Relaxed point defects in SrGa2O4 (Pnma)

Each is one defect in a periodic cell, named by the atoms that it adds and removes. Nearby atoms may have rearranged, and its site needn't be the most stable one. Unless it was free, the lattice is the bulk crystal's, which may come from another functional.

One interstitial O atom (Ga32O65Sr16, charge -1, atomic moments summing to 0.9 μB), loosely relaxed in r2SCAN:
113
Lattice="-9.3936 -6.0507 0 9.3936 -6.0507 0 0 -6.0507 10.8253" pbc="T T T"
O 1.107 -9.866 0.178
O -8.34 -6.807 0.178
O 1.103 -6.807 0.171
O 1.107 -3.75 0.176
O -5.415 -6.803 0.744
O -2.54 -6.807 0.75
O 4.013 -9.838 0.803
O 3.999 -6.804 0.8
O 4.012 -3.772 0.801
Ga -0.665 -6.808 1.049
Ga -0.741 -9.83 1.1
Ga 8.638 -6.808 1.121
Ga -0.739 -3.786 1.1
Ga -4.054 -8.267 1.165
Ga 5.304 -8.334 1.183
Ga -4.052 -5.341 1.168
Ga 5.304 -5.276 1.185
O -2.792 -9.805 1.627
O 6.599 -6.805 1.632
O -2.79 -3.803 1.627
Sr 2.278 -11.353 1.703
Sr -7.115 -8.312 1.702
Sr 2.289 -8.334 1.695
Sr 2.288 -5.28 1.694
O -0.252 -11.343 2.336
O -0.253 -8.312 2.312
O -0.253 -5.303 2.312
O -0.251 -2.272 2.336
O -3.483 -6.804 2.436
O 4.452 -8.308 3.092
O 4.452 -5.305 3.092
O -5.114 -8.402 3.158
O -5.115 -5.209 3.159
Sr -2.429 -11.349 3.729
Sr 6.965 -8.314 3.729
O 1.856 -12.857 3.817
O 1.859 -9.812 3.809
Sr -2.433 -8.364 3.818
O 1.891 -6.808 3.776
Sr -2.434 -5.247 3.818
O 1.861 -3.803 3.809
Ga 0.594 -8.318 4.226
Ga 0.594 -5.296 4.226
Ga 0.594 -11.346 4.255
Ga -5.5 -9.846 4.332
Ga 3.89 -9.816 4.332
Ga -8.798 -8.317 4.255
Ga -5.467 -6.806 4.298
Ga 3.938 -6.806 4.295
O -0.721 -12.859 4.642
O -0.7 -9.85 4.638
O -0.706 -6.808 4.616
O -0.699 -3.765 4.638
O 5.75 -6.805 5.242
O -3.663 -9.851 5.268
O 5.728 -9.809 5.267
O -3.675 -6.805 5.281
O -5.785 -11.356 5.598
O 3.608 -8.306 5.598
O 3.602 -11.339 5.657
O -5.791 -8.323 5.656
O 0.679 -14.37 6.217
O 0.679 -11.347 6.217
O 0.672 -8.311 6.19
O 0.673 -5.303 6.19
Ga -3.953 -11.346 6.544
Ga 5.44 -8.314 6.544
Ga -0.623 -12.86 6.607
Ga 5.403 -11.341 6.559
Ga -0.617 -9.834 6.597
Ga 8.777 -9.836 6.596
Ga -3.991 -8.318 6.559
Ga -0.629 -6.809 6.583
O -1.922 -8.319 7.033
O -1.922 -5.296 7.033
O -1.913 -14.376 7.051
Sr 2.401 -12.858 7.112
O -1.912 -11.342 7.052
Sr -6.996 -9.845 7.11
Sr 2.397 -9.818 7.11
Sr 2.388 -6.807 7.099
O -4.472 -12.855 7.736
O 4.919 -12.855 7.786
O -4.48 -9.83 7.754
O 4.914 -9.83 7.754
O 0.252 -15.913 8.472
O 0.258 -12.86 8.487
O 0.252 -9.805 8.472
O 0.218 -6.808 8.49
Sr -2.292 -9.825 9.133
Sr 7.102 -9.84 9.133
Sr -2.288 -6.807 9.146
O 2.789 -14.376 9.205
Sr -2.272 -12.858 9.161
O -6.624 -11.352 9.179
O 2.788 -11.337 9.204
O 2.77 -8.311 9.18
Ga -5.315 -12.855 9.63
Ga 0.784 -14.397 9.684
Ga 4.083 -12.854 9.67
Ga -8.638 -11.354 9.709
Ga 0.782 -11.321 9.681
Ga -5.322 -9.84 9.666
Ga 4.073 -9.822 9.664
Ga 0.756 -8.312 9.709
O -4.049 -14.401 9.991
O -4.049 -11.312 9.993
O -4.01 -8.316 10.049
O 5.385 -11.347 10.051
O -0.952 -14.459 10.554
O 8.328 -11.351 10.648
O -0.952 -11.259 10.554
O -1.065 -8.316 10.648

One interstitial Sr atom (Ga32O64Sr17, charge +2), loosely relaxed in r2SCAN:
113
Lattice="-9.3936 -6.0507 0 9.3936 -6.0507 0 0 -6.0507 10.8253" pbc="T T T"
O 1.355 -6.808 0.106
O 1.101 -9.833 0.152
O 1.086 -3.793 0.155
O 1.022 -0.759 0.152
Sr -2.61 -6.852 0.291
O 3.979 -9.839 0.778
O -5.424 -6.825 0.814
O 4.083 -6.811 0.786
O 3.967 -3.789 0.773
Ga -0.702 -9.831 1.078
Ga 8.615 -6.806 1.097
Ga -0.718 -3.783 1.091
Ga 5.374 -8.313 1.155
Ga -0.121 -6.794 1.182
Ga 5.372 -5.305 1.151
Ga -4.37 -8.45 1.48
Ga -4.34 -5.181 1.47
O -2.82 -9.745 1.632
O 6.649 -6.805 1.611
O -2.806 -3.854 1.642
Sr 2.174 -11.36 1.666
Sr 2.4 -8.352 1.716
Sr -7.234 -8.317 1.667
Sr 2.403 -5.269 1.722
O -0.252 -11.32 2.304
O -0.177 -8.307 2.304
O -3.303 -6.794 2.276
O -0.163 -5.294 2.32
O -0.254 -2.289 2.308
O 4.5 -8.326 3.065
O 4.502 -5.288 3.066
O -5.156 -8.387 3.181
O -5.156 -5.227 3.172
Sr -2.407 -11.334 3.728
Sr 6.989 -8.327 3.731
O 1.892 -12.858 3.777
O 1.896 -9.806 3.785
Sr -2.399 -8.329 3.838
O 1.932 -6.809 3.757
Sr -2.393 -5.281 3.85
O 1.901 -3.806 3.791
Ga 0.633 -11.324 4.212
Ga -8.759 -8.338 4.217
Ga -5.506 -9.861 4.349
Ga 3.885 -9.807 4.343
Ga 0.658 -8.313 4.262
Ga 3.965 -6.81 4.255
Ga 0.662 -5.301 4.264
Ga -5.508 -6.805 4.359
O -0.664 -12.856 4.536
O -0.652 -9.823 4.591
O -0.648 -6.809 4.612
O -0.647 -3.786 4.596
O -3.671 -9.836 5.234
O 5.72 -9.828 5.232
O 5.749 -6.807 5.21
O -3.678 -6.807 5.264
O -5.799 -11.367 5.573
O 3.593 -8.302 5.571
O 3.612 -11.336 5.651
O -5.778 -8.33 5.655
O 0.744 -14.375 6.169
O 0.741 -11.34 6.165
O 0.699 -8.316 6.213
O 0.702 -5.303 6.212
Ga -0.456 -12.859 6.425
Ga -4.007 -11.33 6.466
Ga 5.386 -8.338 6.465
Ga 5.427 -11.347 6.551
Ga 8.807 -9.853 6.554
Ga -0.593 -9.816 6.552
Ga -3.964 -8.319 6.554
Ga -0.611 -6.811 6.587
O -1.855 -14.408 6.878
O -1.857 -11.313 6.877
O -1.908 -8.325 7.011
O -1.906 -5.295 7.007
Sr 2.459 -12.859 7.13
Sr -6.972 -9.849 7.119
Sr 2.415 -9.821 7.117
Sr 2.409 -6.808 7.111
O -4.482 -12.859 7.686
O -4.441 -9.86 7.749
O 4.947 -9.814 7.74
O 4.951 -12.86 7.786
O 0.251 -15.89 8.463
Sr -2.218 -12.857 8.542
O 0.305 -12.858 8.457
O 0.241 -9.838 8.467
O 0.226 -6.811 8.483
Sr -2.259 -9.86 9.125
Sr 7.134 -9.821 9.11
Sr -2.269 -6.811 9.116
O 2.838 -14.398 9.186
O -6.593 -11.363 9.209
O 2.836 -11.324 9.185
O 2.789 -8.312 9.205
Ga 0.852 -14.403 9.636
Ga 0.849 -11.32 9.64
Ga -5.271 -9.866 9.634
Ga 4.118 -9.81 9.627
Ga -5.332 -12.866 9.658
Ga 4.12 -12.862 9.653
Ga -8.643 -11.35 9.681
Ga 0.748 -8.325 9.682
O -4.001 -14.362 10.003
O -3.987 -11.376 10.031
O 5.418 -11.319 10.033
O -3.973 -8.353 10.035
O -0.905 -14.328 10.597
O -0.919 -11.422 10.629
O 8.319 -11.318 10.631
O -1.077 -8.352 10.632

One interstitial Ga atom (Ga33O64Sr16, charge +3), loosely relaxed in r2SCAN:
113
Lattice="-9.3936 -6.0507 0 9.3936 -6.0507 0 0 -6.0507 10.8253" pbc="T T T"
O 1.215 -6.806 0.136
O 0.987 -9.757 0.154
Ga -2.559 -6.809 0.169
O 0.987 -3.856 0.154
O 1.009 -0.755 0.152
O 3.991 -9.849 0.725
O 3.991 -3.761 0.727
O -5.462 -6.805 0.84
O 4.058 -6.806 0.771
Ga -0.786 -9.836 1.146
Ga 8.607 -6.807 1.116
Ga -0.784 -3.781 1.146
Ga 5.366 -8.301 1.163
Ga -0.281 -6.806 1.249
Ga 5.364 -5.31 1.164
Ga -4.27 -8.413 1.352
Ga -4.27 -5.196 1.35
Sr 2.194 -11.343 1.647
Sr -7.2 -8.321 1.646
O 6.633 -6.805 1.616
O -2.81 -9.809 1.657
Sr 2.372 -8.341 1.704
Sr 2.372 -5.273 1.705
O -2.808 -3.801 1.656
O -3.003 -6.804 1.906
O -0.247 -11.331 2.309
O -0.169 -8.333 2.338
O -0.168 -5.281 2.339
O -0.247 -2.284 2.309
O -5.011 -8.352 3.114
O 4.486 -8.329 3.058
O -5.011 -5.263 3.113
O 4.485 -5.287 3.059
Sr 6.985 -8.327 3.75
O 1.921 -12.859 3.752
Sr -2.409 -11.338 3.751
O 1.925 -9.825 3.776
Sr -2.394 -8.33 3.788
O 1.926 -6.808 3.755
Sr -2.394 -5.286 3.789
O 1.925 -3.792 3.776
Ga 0.644 -11.326 4.197
Ga -8.751 -8.341 4.197
Ga -5.478 -9.841 4.307
Ga 3.916 -9.827 4.307
Ga 0.659 -8.319 4.262
Ga -5.488 -6.809 4.315
Ga 3.944 -6.808 4.264
Ga 0.66 -5.298 4.263
O -0.649 -12.859 4.52
O -0.651 -9.822 4.591
O -0.655 -6.809 4.609
O -0.652 -3.795 4.59
O -3.665 -9.831 5.249
O 5.729 -9.835 5.247
O -3.655 -6.808 5.233
O 5.732 -6.807 5.232
O -5.796 -11.354 5.572
O 3.632 -11.338 5.613
O -5.762 -8.329 5.614
O 3.598 -8.312 5.572
O 0.734 -14.371 6.159
O 0.733 -11.345 6.159
O 0.695 -8.317 6.22
O 0.695 -5.299 6.22
Ga -0.471 -12.859 6.4
Ga -4.022 -11.328 6.475
Ga 5.446 -11.349 6.536
Ga 8.785 -9.853 6.544
Ga -0.608 -9.816 6.545
Ga -3.947 -8.316 6.535
Ga 5.374 -8.338 6.472
Ga -0.617 -6.809 6.575
O -1.863 -14.409 6.857
O -1.864 -11.309 6.858
O -1.912 -8.324 7.024
O -1.913 -5.291 7.023
Sr 2.455 -12.855 7.089
Sr -6.988 -9.844 7.089
Sr 2.408 -9.826 7.09
Sr 2.418 -6.805 7.14
O -4.49 -12.857 7.738
O 4.941 -12.857 7.763
O -4.454 -9.874 7.795
O 4.941 -9.788 7.795
O 0.221 -15.854 8.489
Sr -2.212 -12.858 8.519
O 0.285 -12.858 8.474
O 0.222 -9.862 8.49
O 0.236 -6.808 8.495
Sr -2.278 -9.878 9.148
Sr 7.116 -9.788 9.147
Sr -2.276 -6.804 9.116
O 2.798 -14.357 9.18
O 2.799 -11.355 9.182
O -6.536 -11.329 9.26
O 2.857 -8.334 9.258
Ga 0.824 -14.361 9.647
Ga 4.116 -12.855 9.639
Ga 0.825 -11.354 9.646
Ga 4.044 -9.892 9.615
Ga -5.351 -9.767 9.613
Ga -5.299 -12.856 9.708
Ga -8.698 -11.332 9.702
Ga 0.696 -8.333 9.702
O 5.402 -11.313 10.027
O -3.992 -8.349 10.026
O -3.778 -14.166 10.202
O -3.777 -11.552 10.203
O 8.295 -11.309 10.645
O -1.099 -8.357 10.645
O -1.153 -14.177 10.723
O -1.152 -11.542 10.724

One interstitial Ga atom (Ga33O64Sr16, charge +1), loosely relaxed in r2SCAN:
113
Lattice="-9.3936 -6.0507 0 9.3936 -6.0507 0 0 -6.0507 10.8253" pbc="T T T"
O 1.007 -9.813 0.238
O -8.227 -6.8 0.182
O 1.066 -6.807 0.226
O 1.004 -3.8 0.235
O 3.984 -9.871 0.788
O 3.993 -6.806 0.822
O 3.982 -3.74 0.785
O -5.484 -6.807 0.999
Ga -0.771 -9.805 1.163
Ga -4.108 -8.305 1.215
Ga 5.286 -8.332 1.19
Ga -0.76 -6.807 1.171
Ga 8.564 -6.805 1.171
Ga -4.108 -5.308 1.216
Ga 5.286 -5.28 1.191
Ga -0.774 -3.807 1.16
O -2.802 -9.829 1.637
O 6.587 -6.806 1.631
O -2.801 -3.782 1.636
Sr 2.272 -8.313 1.723
O -2.819 -6.806 1.667
Sr 2.27 -5.3 1.721
Sr 2.243 -11.285 1.839
Sr -7.154 -8.375 1.837
O -0.249 -11.354 2.342
O -0.25 -2.257 2.34
O -0.245 -8.31 2.382
O -0.245 -5.302 2.381
O -4.925 -8.341 3.124
O 4.447 -8.336 3.078
O -4.924 -5.269 3.124
O 4.446 -5.274 3.077
Sr -2.41 -11.328 3.698
Sr 6.985 -8.335 3.698
O 1.901 -12.857 3.831
Sr -2.412 -8.307 3.752
O 1.909 -6.806 3.827
Sr -2.411 -5.305 3.751
O 1.9 -9.818 3.854
O 1.899 -3.792 3.853
Ga 0.598 -11.344 4.28
Ga -5.44 -9.835 4.324
Ga 3.954 -9.824 4.324
Ga -8.796 -8.319 4.281
Ga 0.609 -8.31 4.282
Ga -5.431 -6.803 4.319
Ga 3.961 -6.805 4.289
Ga 0.608 -5.302 4.283
O -0.699 -12.858 4.603
O -0.69 -9.83 4.644
O -0.689 -3.784 4.645
O -0.691 -6.807 4.665
O 5.781 -6.807 5.122
O -3.613 -9.814 5.242
O 5.781 -9.847 5.245
O -3.631 -6.805 5.265
O -5.727 -11.354 5.614
O 3.646 -11.341 5.613
O -5.748 -8.318 5.613
O 3.667 -8.308 5.615
O 0.691 -14.353 6.214
O 0.691 -11.362 6.213
O 0.681 -8.315 6.254
O 0.681 -5.299 6.255
Ga -3.862 -11.313 6.445
Ga 5.53 -8.349 6.449
Ga -0.599 -12.859 6.538
Ga 5.437 -11.348 6.561
Ga -0.637 -9.839 6.6
Ga 8.757 -9.829 6.603
Ga -3.957 -8.313 6.56
Ga -0.629 -6.808 6.624
O -1.882 -14.376 6.999
O -1.882 -11.34 6.997
Sr 2.423 -12.855 7.117
Sr -7.007 -9.814 7.083
Sr 2.385 -9.85 7.08
O -1.929 -8.319 7.061
Sr 2.433 -6.808 7.111
O -1.928 -5.295 7.06
O -4.108 -12.855 7.569
O 4.919 -12.856 7.775
O -4.485 -9.868 7.772
O 4.907 -9.794 7.775
O 0.123 -15.795 8.497
O 0.316 -12.86 8.511
O 0.122 -9.925 8.495
O 0.196 -6.81 8.549
Sr -1.969 -12.857 9.117
Sr -2.318 -9.828 9.148
Sr -2.331 -6.804 9.149
O 2.773 -14.341 9.233
O 2.772 -11.376 9.233
O -6.916 -11.073 9.207
Sr 7.077 -9.843 9.151
O 2.472 -8.592 9.208
Ga -4.671 -12.858 9.285
Ga 4.055 -12.859 9.686
Ga -8.814 -11.209 9.67
Ga 4.023 -9.861 9.664
Ga -5.368 -9.807 9.667
Ga 0.572 -8.461 9.663
Ga 0.787 -14.359 9.756
Ga 0.785 -11.361 9.756
O -3.882 -14.375 10.08
Ga -6.62 -12.863 10.114
O -3.888 -11.339 10.08
O 5.356 -11.339 10.058
O -4.036 -8.326 10.058
O -1.057 -14.366 10.694
O -1.06 -11.35 10.693
O 8.311 -11.37 10.68
O -1.083 -8.293 10.677

One interstitial Ga atom (Ga33O64Sr16, charge +2, atomic moments summing to 0.9 μB), loosely relaxed in r2SCAN:
113
Lattice="-9.3936 -6.0507 0 9.3936 -6.0507 0 0 -6.0507 10.8253" pbc="T T T"
O 1.025 -9.837 0.212
O -8.265 -6.806 0.215
O 1.075 -6.808 0.219
O 1.023 -3.78 0.212
O 3.987 -9.875 0.782
O 3.992 -6.805 0.815
O 3.986 -3.736 0.78
O -5.506 -6.805 0.893
Ga -0.769 -9.811 1.16
Ga -4.097 -8.33 1.231
Ga 5.29 -8.323 1.196
Ga -0.75 -6.807 1.165
Ga 8.551 -6.806 1.181
Ga -4.094 -5.279 1.231
Ga 5.29 -5.287 1.196
Ga -0.772 -3.802 1.16
O -2.802 -9.829 1.637
O -2.846 -6.805 1.647
O 6.583 -6.805 1.639
O -2.802 -3.78 1.637
Sr 2.273 -8.312 1.718
Sr 2.273 -5.301 1.719
Sr 2.235 -11.282 1.855
Sr -7.161 -8.382 1.855
O -0.255 -11.351 2.342
O -0.256 -2.262 2.342
O -0.243 -8.312 2.37
O -0.244 -5.301 2.37
O -4.933 -8.324 3.104
O 4.449 -8.336 3.076
O -4.931 -5.285 3.104
O 4.449 -5.274 3.076
Sr -2.416 -11.329 3.709
Sr 6.979 -8.333 3.709
O 1.897 -12.857 3.833
Sr -2.411 -8.309 3.753
O 1.91 -6.806 3.828
Sr -2.41 -5.303 3.754
O 1.898 -9.818 3.851
O 1.897 -3.793 3.851
Ga 0.592 -11.342 4.28
Ga -5.444 -9.833 4.321
Ga 3.951 -9.825 4.32
Ga -8.802 -8.321 4.282
Ga 0.608 -8.31 4.276
Ga -5.437 -6.803 4.326
Ga 3.96 -6.805 4.288
Ga 0.608 -5.302 4.277
O -0.702 -12.858 4.604
O -0.693 -9.83 4.64
O -0.693 -3.785 4.641
O -0.692 -6.807 4.656
O -3.619 -9.811 5.248
O 5.775 -9.85 5.247
O 5.776 -6.806 5.159
O -3.635 -6.805 5.267
O -5.734 -11.347 5.607
O 3.641 -11.338 5.608
O -5.753 -8.321 5.608
O 3.661 -8.313 5.607
O 0.683 -14.359 6.217
O 0.683 -11.356 6.216
O 0.675 -8.314 6.25
O 0.674 -5.299 6.251
Ga -0.601 -12.858 6.534
Ga -3.882 -11.311 6.457
Ga 5.513 -8.351 6.457
Ga 5.436 -11.348 6.558
Ga -0.639 -9.836 6.592
Ga 8.755 -9.831 6.594
Ga -3.96 -8.311 6.559
Ga -0.638 -6.809 6.613
O -1.895 -14.37 7.015
O -1.895 -11.346 7.015
Sr 2.42 -12.858 7.108
Sr -7.003 -9.817 7.086
Sr 2.39 -9.845 7.085
O -1.926 -8.319 7.063
Sr 2.419 -6.807 7.072
O -1.926 -5.295 7.064
O -4.234 -12.856 7.597
O 4.912 -12.855 7.778
O -4.486 -9.866 7.78
O 4.908 -9.796 7.781
O 0.158 -15.815 8.495
O 0.326 -12.86 8.51
O 0.158 -9.907 8.494
O 0.211 -6.811 8.559
Sr -1.946 -12.859 9.109
Sr -2.304 -9.823 9.143
Sr 7.091 -9.84 9.145
Sr -2.332 -6.809 9.147
O 2.778 -14.364 9.23
O 2.778 -11.354 9.23
O -6.83 -11.197 9.213
O 2.561 -8.471 9.214
Ga -4.625 -12.857 9.349
Ga 4.062 -12.858 9.682
Ga -8.833 -11.225 9.671
Ga 4.058 -9.884 9.664
Ga -5.336 -9.783 9.665
Ga 0.56 -8.448 9.67
Ga 0.794 -14.363 9.754
Ga 0.792 -11.359 9.753
O -3.896 -14.378 10.079
O -3.896 -11.336 10.079
O 5.367 -11.341 10.061
O -4.026 -8.325 10.061
Ga -6.669 -12.86 10.171
O -1.05 -14.372 10.688
O 8.301 -11.37 10.681
O -1.052 -11.345 10.687
O -1.093 -8.296 10.68

O in place of one Sr atom (Ga32O65Sr15, charge -2), loosely relaxed in r2SCAN:
112
Lattice="-9.3936 -6.0507 0 9.3936 -6.0507 0 0 -6.0507 10.8253" pbc="T T T"
O 0.975 -9.819 0.069
O 0.976 -0.768 0.069
O 1.067 -6.844 0.184
O 1.066 -3.744 0.184
O 4.053 -9.827 0.756
O -5.341 -6.809 0.757
O 3.977 -6.841 0.801
O 3.978 -3.747 0.799
Ga -0.814 -9.787 0.964
Ga 8.583 -6.853 0.965
Ga -0.735 -6.814 1.11
Ga -0.735 -3.777 1.113
Ga -4.105 -8.311 1.161
Ga 5.29 -8.328 1.16
Ga -4.221 -5.293 1.222
Ga 5.287 -5.295 1.172
O -2.808 -9.829 1.587
O -2.775 -6.814 1.633
O 6.587 -6.81 1.587
O -2.773 -3.772 1.635
Sr 2.285 -5.294 1.671
Sr 2.234 -8.756 1.762
Sr -7.157 -7.882 1.761
O -0.53 -11.345 2.117
O -0.251 -8.358 2.299
O -0.222 -5.296 2.33
O -0.249 -2.23 2.299
O 0.905 -11.345 2.438
O -4.902 -8.315 3.091
O 4.493 -8.328 3.09
O -4.877 -5.295 3.124
O 4.487 -5.295 3.074
Sr -2.376 -8.334 3.694
Sr 7.018 -8.302 3.695
Sr -2.393 -5.296 3.693
Sr -2.365 -11.345 3.755
O 1.929 -6.811 3.787
O 1.928 -3.778 3.786
O 2.036 -12.967 4.115
O 2.037 -9.723 4.113
Ga 0.647 -5.294 4.212
Ga 0.906 -11.344 4.332
Ga -5.432 -9.826 4.274
Ga 4.003 -9.836 4.306
Ga -8.736 -8.326 4.277
Ga 0.659 -8.313 4.277
Ga -5.39 -6.806 4.306
Ga 3.964 -6.815 4.273
O -0.609 -12.836 4.605
O -0.609 -9.855 4.606
O -0.664 -6.82 4.611
O -0.665 -3.772 4.61
O -3.585 -9.844 5.22
O 5.809 -9.82 5.227
O -3.585 -6.819 5.23
O 5.81 -6.792 5.218
O -5.733 -11.346 5.573
O 3.706 -11.345 5.633
O -5.68 -8.365 5.628
O 3.713 -8.276 5.627
O 0.697 -14.385 6.231
O 0.697 -8.303 6.232
O 0.716 -5.294 6.166
O 0.733 -11.343 6.258
Ga -3.927 -11.344 6.511
Ga 5.479 -11.344 6.523
Ga -3.912 -8.333 6.524
Ga 5.483 -8.303 6.519
Ga -0.584 -12.854 6.574
Ga -0.584 -9.836 6.575
Ga 8.807 -9.835 6.58
Ga -0.587 -6.804 6.581
O -1.893 -14.353 7.017
O -1.875 -11.344 7.017
O -1.894 -8.335 7.019
O -1.893 -5.293 7.002
Sr 2.451 -12.872 7.07
Sr -6.958 -9.843 7.094
Sr 2.451 -9.817 7.071
Sr 2.435 -6.798 7.094
O 4.952 -12.857 7.736
O -4.426 -12.842 7.734
O -4.426 -9.846 7.734
O 4.953 -9.829 7.734
O 0.227 -15.886 8.434
O 0.227 -6.803 8.435
O 0.248 -12.857 8.488
O 0.247 -9.834 8.489
Sr -2.285 -12.842 9.132
O -6.589 -11.346 9.143
Sr -2.285 -9.849 9.133
Sr 7.087 -9.827 9.075
Sr -2.307 -6.811 9.075
O 2.803 -14.378 9.162
O 2.784 -11.345 9.194
O 2.802 -8.314 9.162
Ga 0.762 -14.366 9.678
Ga 4.065 -12.87 9.676
Ga -5.306 -12.839 9.653
Ga -8.62 -11.344 9.719
Ga 0.766 -11.346 9.718
Ga -5.304 -9.851 9.651
Ga 4.067 -9.818 9.673
Ga 0.759 -8.323 9.678
O -4.004 -14.379 10.007
O -3.997 -11.346 10.029
O 5.358 -11.346 10.036
O -4.004 -8.311 10.007
O 8.259 -11.345 10.512
O -1.112 -14.339 10.593
O -1.041 -11.346 10.643
O -1.113 -8.352 10.596

O in place of one Sr atom (Ga32O65Sr15, charge -4), loosely relaxed in r2SCAN:
112
Lattice="-9.3936 -6.0507 0 9.3936 -6.0507 0 0 -6.0507 10.8253" pbc="T T T"
O 0.974 -9.789 0.047
O 0.973 -0.799 0.048
O 1.062 -6.835 0.216
O 1.061 -3.749 0.217
O 4.151 -9.761 0.706
O -5.244 -6.881 0.706
O 3.989 -6.842 0.789
O 3.989 -3.745 0.788
Ga -0.748 -9.838 1.072
Ga -4.042 -8.339 1.124
Ga 5.349 -8.3 1.124
Ga -0.749 -6.823 1.13
Ga 8.639 -6.8 1.072
Ga -0.747 -3.764 1.134
Ga 5.289 -5.292 1.203
Ga -4.36 -5.298 1.263
O -2.818 -9.842 1.622
O -2.742 -6.84 1.642
O 6.577 -6.797 1.62
O -2.744 -3.751 1.641
Sr 2.29 -8.799 1.728
Sr -7.105 -7.838 1.729
Sr 2.28 -5.294 1.692
O 2.306 -11.343 1.903
O -0.406 -11.344 2.317
O -0.239 -8.361 2.323
O -0.22 -5.294 2.349
O -0.24 -2.225 2.323
O -4.935 -8.299 3.1
O 4.458 -8.337 3.1
O 4.465 -5.294 3.087
O -4.747 -5.294 3.177
Ga 1.246 -11.344 3.321
Sr -2.442 -8.311 3.696
Sr 6.952 -8.329 3.696
Sr -2.372 -5.294 3.69
Sr -2.286 -11.345 3.82
O 1.908 -6.81 3.817
O 1.908 -3.776 3.817
O 1.936 -12.975 4.075
O 1.936 -9.714 4.074
Ga -5.469 -9.819 4.282
Ga 3.973 -9.839 4.3
Ga -8.819 -8.31 4.289
Ga 0.572 -8.328 4.289
Ga -5.42 -6.799 4.303
Ga 3.923 -6.819 4.285
Ga 0.637 -5.294 4.251
O -0.691 -6.794 4.637
O -0.692 -3.794 4.639
O -0.787 -13.008 4.656
O -0.787 -9.684 4.655
O -3.65 -9.835 5.225
O 5.786 -9.827 5.249
O -3.607 -6.813 5.249
O 5.743 -6.807 5.224
O -5.772 -11.345 5.595
O 3.663 -11.344 5.594
O -5.729 -8.329 5.629
O 3.663 -8.309 5.63
O 0.702 -5.294 6.2
O 0.678 -14.394 6.258
O 0.676 -8.295 6.258
O 0.614 -11.346 6.366
Ga -0.611 -12.817 6.526
Ga -3.96 -11.348 6.511
Ga 5.458 -11.345 6.528
Ga -0.612 -9.876 6.525
Ga -3.931 -8.32 6.536
Ga 5.461 -8.322 6.535
Ga 8.78 -9.824 6.612
Ga -0.614 -6.81 6.611
Sr 2.365 -12.838 7.044
O -1.977 -11.347 7.032
Sr 2.363 -9.852 7.043
O -1.922 -5.294 7.022
O -1.935 -14.37 7.072
Sr -6.988 -9.829 7.107
O -1.935 -8.322 7.072
Sr 2.404 -6.811 7.109
O -4.466 -12.858 7.733
O 4.918 -12.838 7.735
O 4.918 -9.853 7.735
O -4.466 -9.835 7.733
O 0.201 -15.898 8.451
O 0.223 -12.871 8.543
O 0.222 -9.817 8.543
O 0.199 -6.788 8.451
Sr -2.276 -12.847 9.138
O -6.595 -11.345 9.147
Sr -2.278 -9.844 9.139
Sr 7.11 -9.846 9.12
Sr -2.285 -6.792 9.119
O 2.804 -14.367 9.155
O 2.767 -11.345 9.201
O 2.805 -8.324 9.155
Ga -5.28 -12.855 9.617
Ga -5.279 -9.84 9.617
Ga 0.733 -14.347 9.705
Ga 4.059 -12.864 9.658
Ga 0.752 -11.344 9.737
Ga 4.06 -9.826 9.657
Ga 0.727 -8.34 9.705
Ga -8.578 -11.345 9.766
O -3.973 -14.415 9.964
O -4.012 -11.348 9.996
O 5.364 -11.344 10.046
O -3.975 -8.275 9.963
O -1.128 -14.364 10.642
O 8.284 -11.344 10.635
O -1.129 -8.326 10.641
O -1.05 -11.345 10.655
